Relaxed structures from a DFT study of these cases:
- the reaction AcOH → C2H3O2* + H* (by C-H scission; AcOH = acetic acid) on bare C54-TiSi2(001)
- the reaction AcOH → OAc* + H* (by O-H scission, with further changes of bonds; AcOH = acetic acid) on bare C54-TiSi2(001)
- acetic acid adsorbed on bare C54-TiSi2(001)

They can include metastable forms and reference structures, such as a clean host or a free molecule. Learned potentials proposed many of the starting structures, and made any amorphous part.

A slab (C2H4O2Si64Ti32), relaxed in r2SCAN+rVV10 with the first 48 atoms held:
104
Lattice="12.5473 0 0 -1.763 12.492 0 0 0 25" pbc="T T F"
Si 4.962 0.254 6
Ti 2.242 0.781 6
Si 12.07 1.307 6
Si 9.447 1.816 6
Ti 6.727 2.342 6
Si 4.008 2.869 6
Si 1.384 3.377 6
Ti 11.212 3.904 6
Si 8.493 4.43 6
Si 5.869 4.939 6
Ti 3.15 5.465 6
Si 0.43 5.992 6
Si 10.354 6.5 6
Ti 7.634 7.027 6
Si 4.915 7.553 6
Si 2.292 8.062 6
Ti -0.428 8.588 6
Si 9.4 9.115 6
Si 6.776 9.623 6
Ti 4.057 10.15 6
Si 1.338 10.676 6
Si -1.286 11.184 6
Ti 8.542 11.711 6
Si 5.822 12.238 6
Ti 0 0 8.127
Si 9.828 0.527 8.127
Si 7.204 1.035 8.127
Ti 4.485 1.562 8.127
Si 1.765 2.088 8.127
Si 11.689 2.596 8.127
Ti 8.97 3.123 8.127
Si 6.25 3.65 8.127
Si 3.627 4.158 8.127
Ti 0.907 4.684 8.127
Si 10.735 5.211 8.127
Si 8.112 5.719 8.127
Ti 5.392 6.246 8.127
Si 2.673 6.773 8.127
Si 0.049 7.281 8.127
Ti 9.877 7.808 8.127
Si 7.158 8.334 8.127
Si 4.534 8.842 8.127
Ti 1.814 9.369 8.127
Si -0.905 9.896 8.127
Si 9.019 10.404 8.127
Ti 6.299 10.93 8.127
Si 3.58 11.457 8.127
Si 0.956 11.965 8.127
Ti 10.754 1.561 10.246
Ti 7.173 4.681 10.244
Ti 3.612 7.813 10.239
Si 10.802 8.854 10.246
Ti 0.032 10.931 10.235
Si 3.585 0.486 10.257
Si 0.947 0.985 10.278
Si 8.018 2.136 10.289
Si 5.386 2.627 10.257
Ti 2.683 3.13 10.343
Si -0.024 3.639 10.261
Si 9.914 4.127 10.31
Si 4.441 5.268 10.288
Si 1.829 5.759 10.28
Si 8.949 6.739 10.274
Si 6.346 7.228 10.289
Si 0.865 8.372 10.306
Ti 8.102 9.365 10.339
Si 5.402 9.86 10.258
Si 2.768 10.351 10.29
Si 9.84 11.5 10.286
Si 7.21 11.999 10.26
Ti 4.514 12.49 10.337
Ti 11.665 6.24 10.38
Si 11.249 0.347 12.442
Ti 8.464 0.836 12.39
Si 5.758 1.519 12.38
Si 3.227 1.601 12.378
Ti 0.547 2.31 12.364
Si 10.388 2.791 12.434
Ti 4.822 3.937 12.381
Si 2.102 4.606 12.4
Si 6.694 5.879 12.438
Si 4.048 6.613 12.446
Si 11.278 7.745 12.448
Si 8.719 7.918 12.388
Ti 5.954 8.547 12.389
Si 0.405 9.734 12.43
Ti 10.271 10.159 12.374
Si 7.564 10.877 12.381
Si 5.029 10.97 12.381
Ti 2.335 11.652 12.387
Si -0.447 12.134 12.439
Si 7.579 3.459 12.451
Si -0.402 4.749 12.504
Ti 9.386 5.417 12.479
Ti 1.344 7.104 12.469
Si 3.228 9 12.465
O -0.434 7.064 13.926
C -0.753 5.706 14.202
O 10.334 5.619 14.404
H 10.056 6.293 15.043
H 1.014 5.34 15.347
C -0.068 5.267 15.466
H -0.325 4.23 15.686
H -0.368 5.899 16.308

A slab (C2H4O2Si64Ti32), relaxed in r2SCAN+rVV10 with the first 48 atoms held:
104
Lattice="12.5473 0 0 -1.763 12.492 0 0 0 25" pbc="T T F"
Si 4.962 0.254 6
Ti 2.242 0.781 6
Si 12.07 1.307 6
Si 9.447 1.816 6
Ti 6.727 2.342 6
Si 4.008 2.869 6
Si 1.384 3.377 6
Ti 11.212 3.904 6
Si 8.493 4.43 6
Si 5.869 4.939 6
Ti 3.15 5.465 6
Si 0.43 5.992 6
Si 10.354 6.5 6
Ti 7.634 7.027 6
Si 4.915 7.553 6
Si 2.292 8.062 6
Ti -0.428 8.588 6
Si 9.4 9.115 6
Si 6.776 9.623 6
Ti 4.057 10.15 6
Si 1.338 10.676 6
Si -1.286 11.184 6
Ti 8.542 11.711 6
Si 5.822 12.238 6
Ti 0 0 8.127
Si 9.828 0.527 8.127
Si 7.204 1.035 8.127
Ti 4.485 1.562 8.127
Si 1.765 2.088 8.127
Si 11.689 2.596 8.127
Ti 8.97 3.123 8.127
Si 6.25 3.65 8.127
Si 3.627 4.158 8.127
Ti 0.907 4.684 8.127
Si 10.735 5.211 8.127
Si 8.112 5.719 8.127
Ti 5.392 6.246 8.127
Si 2.673 6.773 8.127
Si 0.049 7.281 8.127
Ti 9.877 7.808 8.127
Si 7.158 8.334 8.127
Si 4.534 8.842 8.127
Ti 1.814 9.369 8.127
Si -0.905 9.896 8.127
Si 9.019 10.404 8.127
Ti 6.299 10.93 8.127
Si 3.58 11.457 8.127
Si 0.956 11.965 8.127
Ti 10.752 1.566 10.248
Ti 7.175 4.684 10.243
Ti 3.621 7.809 10.244
Si 10.772 8.903 10.204
Ti 0.04 10.927 10.238
Si 3.583 0.493 10.258
Si 0.955 0.979 10.27
Si 8.021 2.143 10.291
Si 5.399 2.63 10.259
Ti 2.696 3.12 10.313
Si -0.003 3.609 10.257
Si 9.918 4.129 10.324
Si 4.441 5.259 10.294
Si 1.835 5.756 10.3
Si 8.961 6.751 10.279
Si 6.342 7.231 10.292
Si 0.874 8.36 10.325
Ti 8.082 9.375 10.321
Si 5.389 9.862 10.263
Si 2.767 10.351 10.292
Si 9.84 11.502 10.283
Si 7.208 11.998 10.261
Ti 4.514 12.489 10.35
Ti -0.873 6.227 10.384
Si 11.145 7.817 12.252
Si 11.236 0.34 12.438
Ti 8.471 0.838 12.386
Si 5.761 1.522 12.381
Si 3.237 1.64 12.372
Ti 0.551 2.277 12.367
Si 10.379 2.792 12.448
Ti 4.878 3.949 12.399
Si 2.144 4.534 12.38
Si 6.763 5.88 12.448
Si 3.997 6.576 12.44
Si 8.591 7.934 12.385
Ti 5.904 8.535 12.397
Si 3.097 9.005 12.444
Ti 10.266 10.18 12.383
Si 7.588 10.876 12.385
Si 5.059 10.976 12.393
Ti 2.332 11.672 12.388
Si -0.441 12.139 12.421
Si 7.667 3.496 12.457
Si -0.389 4.675 12.503
Ti 9.49 5.492 12.513
Si 0.446 9.74 12.455
Ti 1.236 7.045 12.588
O 0.206 6.671 14.218
C -0.508 5.502 14.275
O 10.543 5.812 14.375
H 10.426 6.591 14.938
H 0.89 4.385 15.429
H 11.764 3.787 15.543
C -0.159 4.681 15.489
H -0.296 5.276 16.397

A slab (C2H4O2Si64Ti32), relaxed in r2SCAN+rVV10 with the first 48 atoms held:
104
Lattice="12.5473 0 0 -1.763 12.492 0 0 0 25" pbc="T T F"
Si 4.962 0.254 6
Ti 2.242 0.781 6
Si 12.07 1.307 6
Si 9.447 1.816 6
Ti 6.727 2.342 6
Si 4.008 2.869 6
Si 1.384 3.377 6
Ti 11.212 3.904 6
Si 8.493 4.43 6
Si 5.869 4.939 6
Ti 3.15 5.465 6
Si 0.43 5.992 6
Si 10.354 6.5 6
Ti 7.634 7.027 6
Si 4.915 7.553 6
Si 2.292 8.062 6
Ti -0.428 8.588 6
Si 9.4 9.115 6
Si 6.776 9.623 6
Ti 4.057 10.15 6
Si 1.338 10.676 6
Si -1.286 11.184 6
Ti 8.542 11.711 6
Si 5.822 12.238 6
Ti 0 0 8.127
Si 9.828 0.527 8.127
Si 7.204 1.035 8.127
Ti 4.485 1.562 8.127
Si 1.765 2.088 8.127
Si 11.689 2.596 8.127
Ti 8.97 3.123 8.127
Si 6.25 3.65 8.127
Si 3.627 4.158 8.127
Ti 0.907 4.684 8.127
Si 10.735 5.211 8.127
Si 8.112 5.719 8.127
Ti 5.392 6.246 8.127
Si 2.673 6.773 8.127
Si 0.049 7.281 8.127
Ti 9.877 7.808 8.127
Si 7.158 8.334 8.127
Si 4.534 8.842 8.127
Ti 1.814 9.369 8.127
Si -0.905 9.896 8.127
Si 9.019 10.404 8.127
Ti 6.299 10.93 8.127
Si 3.58 11.457 8.127
Si 0.956 11.965 8.127
Si 0.943 1.009 10.239
Si 5.245 2.666 10.186
Si 1.815 5.776 10.237
Ti 11.637 6.269 10.241
Ti 3.596 7.818 10.228
Si 0.88 8.308 10.242
Ti 8.096 9.372 10.249
Si 3.571 0.491 10.287
Si 8.2 1.99 10.29
Ti 2.676 3.124 10.325
Si -0.03 3.733 10.274
Ti 7.159 4.666 10.343
Si 4.433 5.3 10.262
Si 8.925 6.814 10.304
Si 6.338 7.261 10.258
Si 10.817 8.824 10.288
Si 5.378 9.886 10.25
Si 2.777 10.356 10.28
Ti 0.047 10.912 10.307
Si 9.861 11.454 10.26
Si 7.238 11.916 10.316
Ti 6.265 0.002 10.355
Ti 10.799 1.564 10.355
Si 9.818 4.183 10.364
Si 6.643 2.403 12.012
Ti 0.618 2.399 12.296
Ti 4.692 3.975 12.349
Si 2.079 4.611 12.328
Si 0.484 9.439 12.336
Si 11.445 0.132 12.37
Si 3.445 1.603 12.447
Si 10.726 3.188 12.427
Si 6.534 6.052 12.36
Si 4.038 6.604 12.426
Ti 1.352 7.046 12.418
Si 11.164 7.551 12.421
Si 8.612 8.153 12.417
Ti 5.915 8.562 12.392
Si 3.211 9.023 12.426
Ti 10.394 10.164 12.399
Si 5.063 10.964 12.396
Ti 2.195 11.551 12.403
Si -0.342 12.438 12.393
Si -0.386 5.094 12.479
Ti 9.406 5.568 12.476
Si 7.7 10.629 12.454
Ti 8.484 0.673 12.572
Si 5.89 0.456 13.152
H 7.907 3.893 13.928
O 8.951 1.839 14.014
O 8.818 4.215 14.04
C 9.72 2.951 14.066
H 11.205 2.218 15.403
C 10.498 3.049 15.354
H 11.048 3.989 15.411
H 9.811 2.976 16.201

A slab (C2H4O2Si64Ti32), relaxed in r2SCAN+rVV10 with the first 48 atoms held:
104
Lattice="12.5473 0 0 -1.763 12.492 0 0 0 25" pbc="T T F"
Si 4.962 0.254 6
Ti 2.242 0.781 6
Si 12.07 1.307 6
Si 9.447 1.816 6
Ti 6.727 2.342 6
Si 4.008 2.869 6
Si 1.384 3.377 6
Ti 11.212 3.904 6
Si 8.493 4.43 6
Si 5.869 4.939 6
Ti 3.15 5.465 6
Si 0.43 5.992 6
Si 10.354 6.5 6
Ti 7.634 7.027 6
Si 4.915 7.553 6
Si 2.292 8.062 6
Ti -0.428 8.588 6
Si 9.4 9.115 6
Si 6.776 9.623 6
Ti 4.057 10.15 6
Si 1.338 10.676 6
Si -1.286 11.184 6
Ti 8.542 11.711 6
Si 5.822 12.238 6
Ti 0 0 8.127
Si 9.828 0.527 8.127
Si 7.204 1.035 8.127
Ti 4.485 1.562 8.127
Si 1.765 2.088 8.127
Si 11.689 2.596 8.127
Ti 8.97 3.123 8.127
Si 6.25 3.65 8.127
Si 3.627 4.158 8.127
Ti 0.907 4.684 8.127
Si 10.735 5.211 8.127
Si 8.112 5.719 8.127
Ti 5.392 6.246 8.127
Si 2.673 6.773 8.127
Si 0.049 7.281 8.127
Ti 9.877 7.808 8.127
Si 7.158 8.334 8.127
Si 4.534 8.842 8.127
Ti 1.814 9.369 8.127
Si -0.905 9.896 8.127
Si 9.019 10.404 8.127
Ti 6.299 10.93 8.127
Si 3.58 11.457 8.127
Si 0.956 11.965 8.127
Si 3.563 0.527 10.248
Si 1.834 5.714 10.241
Ti 11.654 6.258 10.24
Si 0.886 8.324 10.248
Ti 8.09 9.37 10.246
Si 2.751 10.398 10.248
Ti 4.518 12.484 10.247
Si 0.906 1.056 10.272
Ti 10.753 1.564 10.33
Si 8.06 2.063 10.268
Si 5.445 2.544 10.305
Si -0.045 3.712 10.295
Si 9.876 4.187 10.266
Ti 7.185 4.688 10.331
Si 4.489 5.185 10.266
Si 8.925 6.822 10.297
Si 6.317 7.309 10.261
Ti 3.607 7.807 10.315
Si 10.812 8.812 10.294
Si 5.363 9.928 10.291
Ti 0.023 10.931 10.323
Si 9.858 11.434 10.265
Si 7.249 11.919 10.295
Ti 2.7 3.12 10.376
Ti 2.223 11.689 12.344
Si 11.311 0.103 12.387
Ti 8.574 0.74 12.399
Si 5.788 1.173 12.438
Ti 0.4 2.397 12.411
Si 10.239 3.052 12.382
Si 7.7 3.197 12.395
Ti 5.029 3.912 12.439
Si -0.414 5.064 12.421
Ti 9.361 5.506 12.403
Si 6.638 6.161 12.381
Si 4.071 6.316 12.375
Ti 1.399 7.01 12.354
Si 11.217 7.477 12.429
Ti 5.783 8.614 12.402
Si 3.072 9.243 12.371
Si 0.541 9.46 12.367
Ti 10.395 10.131 12.402
Si 4.959 11.255 12.426
Si -0.448 12.442 12.403
Si 3.204 1.672 12.474
Si 2.118 4.512 12.451
Si 8.516 8.174 12.459
Si 7.654 10.565 12.455
O 1.893 3.514 13.941
C 2.951 2.619 14.18
O 4.172 3.481 14.391
H 4.759 3.02 15.004
H 1.798 1.254 15.342
C 2.711 1.842 15.445
H 3.533 1.145 15.627
H 2.601 2.519 16.296

A slab (C2H4O2Si64Ti32), relaxed in r2SCAN+rVV10 with the first 48 atoms held:
104
Lattice="12.5473 0 0 -1.763 12.492 0 0 0 25" pbc="T T F"
Si 4.962 0.254 6
Ti 2.242 0.781 6
Si 12.07 1.307 6
Si 9.447 1.816 6
Ti 6.727 2.342 6
Si 4.008 2.869 6
Si 1.384 3.377 6
Ti 11.212 3.904 6
Si 8.493 4.43 6
Si 5.869 4.939 6
Ti 3.15 5.465 6
Si 0.43 5.992 6
Si 10.354 6.5 6
Ti 7.634 7.027 6
Si 4.915 7.553 6
Si 2.292 8.062 6
Ti -0.428 8.588 6
Si 9.4 9.115 6
Si 6.776 9.623 6
Ti 4.057 10.15 6
Si 1.338 10.676 6
Si -1.286 11.184 6
Ti 8.542 11.711 6
Si 5.822 12.238 6
Ti 0 0 8.127
Si 9.828 0.527 8.127
Si 7.204 1.035 8.127
Ti 4.485 1.562 8.127
Si 1.765 2.088 8.127
Si 11.689 2.596 8.127
Ti 8.97 3.123 8.127
Si 6.25 3.65 8.127
Si 3.627 4.158 8.127
Ti 0.907 4.684 8.127
Si 10.735 5.211 8.127
Si 8.112 5.719 8.127
Ti 5.392 6.246 8.127
Si 2.673 6.773 8.127
Si 0.049 7.281 8.127
Ti 9.877 7.808 8.127
Si 7.158 8.334 8.127
Si 4.534 8.842 8.127
Ti 1.814 9.369 8.127
Si -0.905 9.896 8.127
Si 9.019 10.404 8.127
Ti 6.299 10.93 8.127
Si 3.58 11.457 8.127
Si 0.956 11.965 8.127
Ti 3.597 7.823 10.25
Si 0.883 8.318 10.25
Ti 8.097 9.366 10.242
Ti 4.521 12.473 10.233
Si 3.563 0.536 10.273
Si 0.918 1.026 10.259
Si 8.047 2.078 10.264
Si -0.047 3.71 10.265
Si 9.858 4.204 10.258
Ti 7.169 4.699 10.324
Si 4.449 5.227 10.316
Si 1.857 5.711 10.251
Ti 11.663 6.242 10.261
Si 8.917 6.817 10.282
Si 6.311 7.315 10.268
Si 10.827 8.8 10.282
Si 5.365 9.913 10.281
Si 2.76 10.387 10.269
Ti 0.034 10.921 10.325
Si 9.877 11.405 10.253
Si 7.249 11.911 10.288
Ti 10.763 1.555 10.357
Si 5.416 2.565 10.382
Ti 2.679 3.123 10.373
Ti 0.299 2.34 12.296
Si 11.299 0.004 12.386
Ti 8.592 0.748 12.373
Si 10.167 3.1 12.383
Si 7.618 3.178 12.393
Ti 9.331 5.519 12.393
Si 6.588 6.148 12.376
Si 4.012 6.517 12.382
Ti 1.39 7.015 12.378
Si 11.201 7.465 12.42
Si 8.525 8.152 12.432
Ti 5.816 8.631 12.431
Si 3.127 9.15 12.391
Si 0.604 9.483 12.362
Ti 10.422 10.094 12.396
Si 5.003 11.213 12.395
Ti 2.248 11.698 12.363
Si -0.483 12.412 12.432
Si 5.878 1.066 12.453
Si 3.082 1.696 12.528
Si 2.08 4.497 12.479
Si -0.418 4.977 12.467
Si 7.676 10.582 12.45
Ti 4.954 3.967 12.565
O 3.062 4.103 13.885
C 3.332 2.755 14.223
H 5.184 2.02 14.443
O 4.76 2.902 14.526
H 1.504 2.353 15.259
C 2.58 2.319 15.452
H 2.839 1.292 15.716
H 2.811 2.982 16.288

A slab (C2H4O2Si64Ti32), relaxed in r2SCAN+rVV10 with the first 48 atoms held:
104
Lattice="12.5473 0 0 -1.763 12.492 0 0 0 25" pbc="T T F"
Si 4.962 0.254 6
Ti 2.242 0.781 6
Si 12.07 1.307 6
Si 9.447 1.816 6
Ti 6.727 2.342 6
Si 4.008 2.869 6
Si 1.384 3.377 6
Ti 11.212 3.904 6
Si 8.493 4.43 6
Si 5.869 4.939 6
Ti 3.15 5.465 6
Si 0.43 5.992 6
Si 10.354 6.5 6
Ti 7.634 7.027 6
Si 4.915 7.553 6
Si 2.292 8.062 6
Ti -0.428 8.588 6
Si 9.4 9.115 6
Si 6.776 9.623 6
Ti 4.057 10.15 6
Si 1.338 10.676 6
Si -1.286 11.184 6
Ti 8.542 11.711 6
Si 5.822 12.238 6
Ti 0 0 8.127
Si 9.828 0.527 8.127
Si 7.204 1.035 8.127
Ti 4.485 1.562 8.127
Si 1.765 2.088 8.127
Si 11.689 2.596 8.127
Ti 8.97 3.123 8.127
Si 6.25 3.65 8.127
Si 3.627 4.158 8.127
Ti 0.907 4.684 8.127
Si 10.735 5.211 8.127
Si 8.112 5.719 8.127
Ti 5.392 6.246 8.127
Si 2.673 6.773 8.127
Si 0.049 7.281 8.127
Ti 9.877 7.808 8.127
Si 7.158 8.334 8.127
Si 4.534 8.842 8.127
Ti 1.814 9.369 8.127
Si -0.905 9.896 8.127
Si 9.019 10.404 8.127
Ti 6.299 10.93 8.127
Si 3.58 11.457 8.127
Si 0.956 11.965 8.127
Si 8.056 2.063 10.244
Ti 2.696 3.123 10.238
Si 4.5 5.15 10.247
Ti -0.875 6.25 10.236
Ti 4.515 12.483 10.25
Si 3.541 0.575 10.298
Si 0.94 1.064 10.276
Ti 10.767 1.59 10.322
Si 5.437 2.536 10.276
Si -0.035 3.712 10.278
Si 9.886 4.189 10.258
Ti 7.191 4.67 10.329
Si 1.859 5.666 10.286
Si 8.932 6.816 10.275
Si 6.307 7.287 10.251
Ti 3.605 7.79 10.329
Si 0.911 8.32 10.263
Si 10.833 8.785 10.29
Ti 8.088 9.384 10.316
Si 5.321 9.937 10.305
Si 2.699 10.45 10.254
Ti 0.006 10.945 10.329
Si 9.84 11.428 10.317
Si 7.257 11.92 10.303
Si 11.582 0.271 12.362
Ti 8.621 0.767 12.351
Si 5.895 1.216 12.44
Ti 0.457 2.458 12.375
Si 10.277 3.087 12.36
Si 7.731 3.168 12.385
Ti 5.035 3.817 12.384
Si -0.426 5.061 12.445
Ti 9.368 5.509 12.387
Si 6.604 6.126 12.368
Si 4.08 6.199 12.387
Ti 1.468 7.003 12.376
Si 8.493 7.997 12.391
Ti 5.585 8.491 12.377
Si 3.033 9.332 12.374
Si 0.547 9.463 12.392
Ti 10.506 10.121 12.414
Ti 2.234 11.764 12.406
Si 3.11 1.951 12.462
Si 2.332 4.331 12.457
Si 11.3 7.421 12.455
Si 4.953 11.34 12.511
Si -0.331 12.463 12.477
Si 7.226 10.369 12.565
O 10.279 0.048 13.564
C 8.215 11.202 14.045
O 9.483 10.531 14.287
H 9.962 11.011 14.981
H 6.532 11.829 15.22
C 7.493 11.332 15.361
H 7.315 10.343 15.782
H 8.091 11.929 16.059

A slab (C2H4O2Si64Ti32), relaxed in r2SCAN+rVV10 with the first 48 atoms held:
104
Lattice="12.5473 0 0 -1.763 12.492 0 0 0 25" pbc="T T F"
Si 4.962 0.254 6
Ti 2.242 0.781 6
Si 12.07 1.307 6
Si 9.447 1.816 6
Ti 6.727 2.342 6
Si 4.008 2.869 6
Si 1.384 3.377 6
Ti 11.212 3.904 6
Si 8.493 4.43 6
Si 5.869 4.939 6
Ti 3.15 5.465 6
Si 0.43 5.992 6
Si 10.354 6.5 6
Ti 7.634 7.027 6
Si 4.915 7.553 6
Si 2.292 8.062 6
Ti -0.428 8.588 6
Si 9.4 9.115 6
Si 6.776 9.623 6
Ti 4.057 10.15 6
Si 1.338 10.676 6
Si -1.286 11.184 6
Ti 8.542 11.711 6
Si 5.822 12.238 6
Ti 0 0 8.127
Si 9.828 0.527 8.127
Si 7.204 1.035 8.127
Ti 4.485 1.562 8.127
Si 1.765 2.088 8.127
Si 11.689 2.596 8.127
Ti 8.97 3.123 8.127
Si 6.25 3.65 8.127
Si 3.627 4.158 8.127
Ti 0.907 4.684 8.127
Si 10.735 5.211 8.127
Si 8.112 5.719 8.127
Ti 5.392 6.246 8.127
Si 2.673 6.773 8.127
Si 0.049 7.281 8.127
Ti 9.877 7.808 8.127
Si 7.158 8.334 8.127
Si 4.534 8.842 8.127
Ti 1.814 9.369 8.127
Si -0.905 9.896 8.127
Si 9.019 10.404 8.127
Ti 6.299 10.93 8.127
Si 3.58 11.457 8.127
Si 0.956 11.965 8.127
Si 3.549 0.525 10.249
Si 1.829 5.717 10.247
Ti 11.654 6.256 10.245
Ti 8.087 9.367 10.245
Si 9.89 11.413 10.245
Ti 4.528 12.473 10.236
Si 0.916 1.077 10.296
Si 8.063 2.069 10.271
Si 5.44 2.534 10.309
Ti 2.709 3.116 10.331
Si -0.035 3.692 10.313
Si 9.876 4.201 10.251
Ti 7.178 4.683 10.33
Si 4.47 5.197 10.261
Si 8.924 6.821 10.292
Si 6.309 7.312 10.257
Ti 3.602 7.811 10.331
Si 0.887 8.323 10.257
Si 10.823 8.807 10.291
Si 5.362 9.921 10.283
Si 2.742 10.416 10.256
Ti 0.027 10.931 10.322
Si 7.249 11.912 10.287
Ti 10.754 1.567 10.367
Si 11.255 0.005 12.34
Si 2.082 4.538 12.329
Ti 8.573 0.732 12.384
Si 10.144 3.082 12.357
Si 7.609 3.169 12.417
Ti 4.949 3.89 12.406
Ti 9.357 5.52 12.401
Si 6.659 6.162 12.37
Si 4.124 6.331 12.389
Ti 1.388 7.02 12.388
Si 11.204 7.474 12.435
Ti 5.786 8.612 12.399
Si 3.081 9.283 12.387
Si 0.548 9.471 12.371
Ti 10.406 10.119 12.409
Si 4.96 11.232 12.423
Ti 2.237 11.746 12.367
Si -0.499 12.383 12.391
Si 5.87 1.101 12.464
Si 3.348 1.792 12.457
Si -0.503 5.055 12.451
Si 8.541 8.189 12.456
Si 7.651 10.566 12.459
Ti 0.386 2.37 12.554
H 3.842 2.817 13.646
O 0.21 2.168 14.407
C -0.105 1.338 15.367
O 11.082 1.196 15.461
H 1.832 0.865 16.008
C 0.777 0.682 16.139
H 10.896 0.591 16.187
H 0.45 0.003 16.913
